Relaxed surfaces of Mg3B2N4 (P2/c)

Miller indices refer to the conventional cell with roughly a = 9.1 Å, b = 5.5 Å, c = 10.6 Å, beta = 90.5°. A slab's termination, or an adsorbate's site, needn't be the most stable one. Unless it was free, the lattice is the bulk crystal's, which may come from another functional.

A (210) slab (24 B, 36 Mg and 48 N atoms), relaxed in r2SCAN:
108
Lattice="10.5088 0 0 -0.0513 14.2304 0 0 0 23.5582" pbc="T T F"
N 2.902 4.011 7.447
Mg 8.129 5.927 7.386
Mg 0.397 13.3 7.352
N 5.625 10.93 7.506
Mg 1.465 2.672 7.639
Mg 2.669 5.927 7.812
Mg 4.182 9.657 7.755
N 6.73 0.014 7.881
N 1.569 0.655 7.876
N 8.025 4.057 7.912
N 4.007 7.561 7.922
N 0.567 11.464 7.928
Mg 5.29 12.847 7.896
N 9.377 7.273 8.004
B 5.253 7.087 8.122
B 6.741 10.572 8.141
B 7.95 14.005 8.105
B 3.922 3.603 8.205
B 2.76 0.213 8.314
B 9.156 3.501 8.282
N 6.474 6.628 8.353
B 1.594 10.807 8.41
N 9.237 13.709 8.369
B 0.052 6.992 8.491
N 10.309 2.935 8.695
N 7.833 10.209 8.825
N 3.878 14.036 8.784
Mg 5.539 1.258 8.87
N 2.622 10.126 8.947
N 4.92 3.222 9.002
N 1.262 6.722 9.021
Mg 9.361 11.689 9.02
Mg 6.483 4.586 9.115
Mg 7.899 8.092 9.107
Mg 10.382 0.943 9.287
Mg 2.592 8.176 9.295
Mg 0.246 3.445 10.638
Mg 7.886 10.225 10.829
Mg 3.998 13.914 10.873
N 5.595 1.04 10.969
Mg 5.05 3.011 11.085
Mg 1.207 6.726 11.133
Mg 2.608 10.32 11.055
N 0.435 1.423 11.211
N 6.619 4.414 11.18
N 9.306 11.596 11.192
N 2.707 8.21 11.306
N 7.947 8.26 11.261
B 7.861 4.092 11.529
N 4.029 11.865 11.486
B 6.701 0.665 11.605
N 1.412 4.755 11.687
B 1.498 0.824 11.758
B 9.011 7.661 11.801
B -0.026 11.358 11.779
B 5.229 11.358 11.779
N 9.097 3.73 11.871
B 2.647 4.393 12.029
B 3.808 7.821 11.953
N 6.428 10.851 12.072
N 2.562 0.226 12.297
N 7.802 0.275 12.252
N 10.074 7.063 12.347
Mg 9.302 1.759 12.425
N 3.89 4.072 12.378
N 1.151 11.119 12.366
Mg 5.459 5.475 12.473
Mg 7.85 12.395 12.503
N 4.914 7.446 12.589
Mg 6.46 8.801 12.685
Mg 2.571 12.49 12.729
Mg 10.263 5.041 12.92
Mg 7.917 0.309 14.263
Mg 0.127 7.543 14.271
Mg 4.026 3.9 14.443
Mg 2.61 0.393 14.451
N 9.246 1.763 14.537
Mg 1.096 11.027 14.538
N 5.589 5.264 14.557
N 7.835 12.589 14.611
Mg 4.97 7.228 14.688
N 2.625 12.506 14.733
N 6.58 8.68 14.774
N 0.199 5.55 14.863
B 10.457 1.493 15.067
B 8.864 11.909 15.149
N 4.035 1.857 15.205
B 7.748 8.272 15.244
N 1.22 9.007 15.189
B 1.353 4.984 15.276
B 5.255 1.398 15.436
B 6.587 4.882 15.354
B 3.716 12.144 15.417
B 2.508 8.711 15.453
N 6.502 0.924 15.636
N 1.131 1.213 15.554
N 2.484 4.428 15.646
N 9.89 11.252 15.63
Mg 7.84 2.559 15.746
N 8.94 7.83 15.682
N 3.778 8.471 15.677
Mg 5.168 9.868 15.662
Mg 6.275 13.059 15.803
Mg 9.044 5.814 15.919
N 7.607 4.475 16.112
N 4.833 11.785 16.052
Mg 2.38 2.558 16.172
Mg 10.061 9.416 16.206

A (11-2) slab (24 B, 36 Mg and 48 N atoms), relaxed in r2SCAN:
108
Lattice="10.5804 0 0 4.925 14.1139 0 0 0 23.5862" pbc="T T F"
Mg 6.688 7.702 7.286
N 12.022 9.46 7.404
Mg 2.938 4.08 7.491
N 5.527 13.024 7.463
Mg 3.395 9.486 7.616
Mg 7.458 13.062 7.687
Mg 10.99 11.083 7.801
Mg 10.067 0.497 7.932
N 7.831 6.29 7.893
N 4.787 8.023 7.878
N 8.907 11.52 7.864
N 4.2 2.707 8.019
N 11.67 4.38 7.96
B 4.952 11.968 8.022
N 8.097 0.42 8.053
B 11.495 8.483 8.148
B 8.245 10.367 8.066
B 4.265 6.819 8.205
B 10.939 3.353 8.331
N 7.599 9.227 8.293
B 3.827 1.514 8.407
B 7.507 5.134 8.446
N 3.744 5.651 8.532
B 12.318 13.546 8.539
N 4.405 10.897 8.616
N 10.209 2.314 8.766
N 3.461 0.294 8.856
Mg 8.122 2.248 8.93
N 10.971 7.543 8.932
Mg 8.856 7.591 9.041
N 7.132 4.015 9.074
N 11.57 12.546 9.069
Mg 12.259 5.85 9.192
Mg 9.62 12.906 9.229
Mg 5.074 4.066 9.256
Mg 5.749 9.397 9.254
Mg 14.391 11.052 10.596
Mg 10.326 2.203 10.823
Mg 10.832 7.43 10.929
Mg 3.216 0.385 10.964
N 8.277 2.079 11.082
Mg 7.251 3.845 11.145
N 8.842 7.571 11.183
N 5.114 9.493 11.172
Mg 11.492 12.643 11.188
N 9.385 12.792 11.226
N 1.13 0.619 11.319
N 5.152 3.841 11.329
N 12.032 5.872 11.323
B 5.429 13.582 11.551
B 8.144 6.56 11.715
B 7.87 1.015 11.76
B 11.591 4.702 11.793
B 4.731 8.389 11.826
N 12.71 11.095 11.799
B 8.763 11.759 11.793
N 4.817 12.422 11.787
B 4.457 2.843 11.871
B 12.097 9.935 12.035
N 11.149 3.531 12.264
N 7.45 5.563 12.257
N 11.472 8.784 12.267
N 3.759 1.832 12.404
Mg 5.35 5.558 12.441
N 8.142 10.726 12.36
Mg 6.034 10.875 12.398
N 12.412 14.024 12.414
N 4.324 7.324 12.504
Mg 9.385 9.018 12.622
Mg 1.769 1.973 12.657
Mg 12.856 7.201 12.763
Mg 13.715 12.465 12.99
Mg 6.852 0.006 14.332
Mg 7.527 5.337 14.33
Mg 10.923 3.553 14.394
Mg 7.906 10.611 14.357
Mg 3.745 1.813 14.545
N 5.47 5.389 14.513
N 5.956 10.971 14.518
N 1.631 1.861 14.654
Mg 4.48 7.156 14.656
N 9.141 9.109 14.73
N 12.973 7.089 14.821
B 5.208 9.972 15.047
N 13.121 12.62 14.97
N 8.857 3.753 15.054
B 5.094 4.269 15.14
B 8.774 7.889 15.179
N 5.003 0.176 15.294
B 12.242 6.051 15.255
B 1.107 0.92 15.438
B 8.336 2.584 15.381
N 4.505 8.984 15.534
B 9.281 13.15 15.521
N 11.511 5.023 15.626
N 8.402 6.696 15.567
B 12.574 11.549 15.564
N 7.814 1.38 15.708
N 4.77 3.114 15.693
Mg 13.114 8.907 15.654
N 8.619 11.997 15.722
Mg 6.536 12.434 15.785
Mg 10.069 10.455 15.899
Mg 14.131 14.032 15.971
Mg 9.663 5.323 16.096
N 11.999 10.493 16.123
N 5.504 14.057 16.182
Mg 5.913 1.701 16.3

A (110) slab (24 B, 36 Mg and 48 N atoms), relaxed in r2SCAN:
108
Lattice="10.5088 0 0 -0.0513 10.5802 0 0 0 28.4556" pbc="T T F"
N 1.478 8.416 7.133
B 2.696 7.9 7.321
Mg 1.37 10.384 7.438
N 3.908 7.43 7.601
N 2.818 1.179 7.786
N 8.061 1.11 8.183
Mg 5.213 8.745 8.198
Mg 8.14 3.059 8.286
B 9.143 0.385 8.369
B 3.865 0.587 8.35
Mg 0.123 8.209 8.533
Mg 2.636 2.941 8.643
N 10.195 10.222 8.583
N 4.859 10.577 8.949
N 9.341 4.26 9.253
N 4.017 4.363 9.303
N 6.489 3.367 9.445
B 5.26 3.867 9.363
Mg 4.062 6.523 9.396
Mg 6.509 1.209 9.493
B 0.022 3.835 9.623
N 1.229 3.397 10.03
N 5.647 7.824 9.977
B 6.708 7.242 10.54
N 0.409 8.038 10.539
Mg 7.849 4.542 10.613
Mg 0.153 10.14 10.586
Mg 2.65 4.61 10.772
B 1.509 7.315 10.781
Mg 5.048 9.631 10.838
N 2.598 6.588 11.028
N 7.759 6.637 11.095
N 6.668 0.34 11.376
B 7.839 10.47 11.657
Mg 9.282 7.941 11.819
N 1.405 0.571 11.89
N 9.059 9.992 11.911
Mg 1.188 2.626 11.983
B 2.644 0.128 12.098
N 3.834 10.293 12.347
N 2.697 3.974 12.681
N 7.905 3.963 12.694
Mg 5.466 1.004 12.881
B 8.991 3.239 12.98
Mg 7.843 5.951 12.978
Mg 2.619 6.055 13.114
Mg 10.303 0.428 13.236
B 3.77 3.372 13.199
N 10.081 2.521 13.262
N 4.85 2.785 13.71
N 9.281 7.096 13.787
N 4.041 7.304 14.075
Mg 6.428 4.006 14.241
B -0.026 6.717 14.228
B 5.229 6.717 14.228
Mg 4.03 9.428 14.215
N 6.417 6.13 14.38
N 5.658 0.069 14.746
N 1.176 6.338 14.668
N 0.428 0.332 15.194
Mg 0.206 2.425 15.219
Mg 7.838 7.379 15.341
B 6.687 10.061 15.257
Mg 2.614 7.483 15.477
B 1.466 10.195 15.476
Mg 5.043 1.85 15.574
N 2.553 9.47 15.761
N 7.76 9.46 15.774
N 6.624 3.141 16.109
B 7.865 2.725 16.358
Mg 9.321 0.227 16.473
N 1.399 3.441 16.545
N 9.104 2.282 16.566
Mg 1.175 5.492 16.637
B 2.619 2.964 16.799
N 3.841 2.514 17.08
N 2.698 6.797 17.361
N 7.86 6.845 17.428
Mg 5.409 3.802 17.618
B 8.948 6.118 17.674
Mg 7.807 8.823 17.683
Mg 2.608 8.892 17.842
Mg 10.305 3.293 17.87
N 10.048 5.396 17.916
B 3.749 6.192 17.916
N 9.229 10.036 18.426
N 4.81 5.609 18.478
B 10.435 9.599 18.832
Mg 4 1.645 18.963
N 3.968 10.066 19.01
Mg 6.396 6.91 19.059
B 5.198 9.566 19.093
N 6.44 9.07 19.152
N 1.116 9.173 19.203
N 5.598 2.856 19.507
Mg 7.822 10.492 19.813
N 0.263 3.212 19.872
Mg 10.335 5.224 19.923
B 6.644 2.267 20.105
B 1.365 2.468 20.086
Mg 2.317 10.374 20.169
N 2.448 1.744 20.272
Mg 5.245 4.688 20.258
N 7.691 1.674 20.67
N 6.55 6.003 20.854
Mg 9.087 3.049 21.018
B 7.762 5.534 21.134
N 8.98 5.017 21.323

A (11-1) slab (24 B, 36 Mg and 48 N atoms), relaxed in r2SCAN with the first 40 atoms held:
108
Lattice="10.5804 0 0 -2.8022 11.5226 0 0 0 27.1675" pbc="T T F"
N -0.254 5.87 11.25
Mg 1.02 4.203 11.443
Mg -0.38 9.964 11.442
N 8.108 9.799 11.556
B 7.378 8.701 11.748
N 6.639 7.602 11.924
N 7.124 0.305 12.192
Mg 4.655 7.652 12.215
Mg 5.977 1.944 12.333
B 3.915 10.56 12.274
N 3.508 9.291 12.356
N 3.992 1.994 12.624
B 3.254 0.896 12.799
N -0.279 11.32 12.992
Mg -0.97 5.394 13.105
Mg -2.371 11.156 13.106
N 0.305 3.727 13.298
B -0.119 2.488 13.542
N 10.013 1.266 13.823
Mg 6.604 6.846 13.924
Mg 7.965 1.111 13.984
N 6.637 2.788 14.029
B 7.235 3.981 14.065
N 7.816 5.181 14.098
N 4.472 6.911 14.069
B 3.889 5.761 14.415
Mg 3.226 8.616 14.358
Mg 4.552 2.906 14.472
N -0.038 6.342 14.732
N 3.306 4.612 14.761
B 0.543 7.541 14.765
N 1.141 8.735 14.801
Mg -0.186 10.411 14.846
Mg 1.175 4.677 14.906
N -2.234 10.257 15.007
B 7.897 9.035 15.288
N 7.473 7.796 15.532
Mg 10.149 0.367 15.724
Mg 8.748 6.129 15.725
N 8.057 0.202 15.838
Mg 7.553 6.171 7.83
B 0.213 6.553 7.827
N -1.071 6.144 7.884
N 1.452 7.036 7.949
Mg 5.867 11.318 8.027
N 5.784 7.278 8.109
B 6.329 8.524 8.088
N 6.94 9.69 8.136
Mg 3.442 7.495 8.28
N 6.821 0.135 8.513
B 3.393 10.515 8.706
Mg 0.759 8.929 8.798
N 2.8 9.335 8.927
Mg 1.85 3.249 8.982
B 2.696 0.368 9.227
N 2.972 1.664 9.159
N -0.445 10.598 9.396
N 9.56 0.852 9.544
Mg -1.163 5.03 9.59
N 7.26 5.021 9.559
Mg -2.532 10.583 9.584
B -0.494 2.066 9.673
N 0.015 3.3 9.807
B 6.735 3.888 10.032
Mg 6.022 6.614 10.079
Mg 7.476 1.047 10.166
N 2.838 4.339 10.444
Mg 4.083 2.641 10.518
N 6.213 2.76 10.528
B 3.344 5.564 10.491
N 3.901 6.788 10.514
Mg 2.598 8.537 10.744
N 0.642 8.339 10.92
B 0.183 7.113 11.088
B 4.543 10.623 16.064
N 3.806 9.518 16.268
N 4.249 2.213 16.486
Mg 1.835 9.57 16.495
B 3.847 0.946 16.571
Mg 3.064 3.808 16.581
N 0.633 11.206 16.65
N 1.097 3.934 16.92
B 0.451 2.774 17.124
N -0.17 1.622 17.333
Mg 6.842 7.29 17.429
Mg 8.206 1.479 17.587
N 8.177 5.667 17.616
B 7.714 4.413 17.768
Mg 5.283 3.224 17.919
N 7.21 3.207 17.922
N 3.767 4.708 18.285
Mg 3.762 8.844 18.304
B 4.41 5.89 18.37
N 5.025 7.064 18.439
N 1.6 8.921 18.413
Mg 1.673 5.109 18.477
Mg 0.174 10.405 18.463
B 1.105 7.752 18.842
Mg 10.44 0.411 18.962
Mg -1.381 6.629 19.019
N 0.596 6.58 19.217
N 7.816 8.116 19.246
N 8.519 0.443 19.288
B -2.177 9.331 19.31
N -1.585 10.515 19.32
B 5.18 10.809 19.653
Mg 5.916 8.157 19.933
N 4.653 9.613 19.935
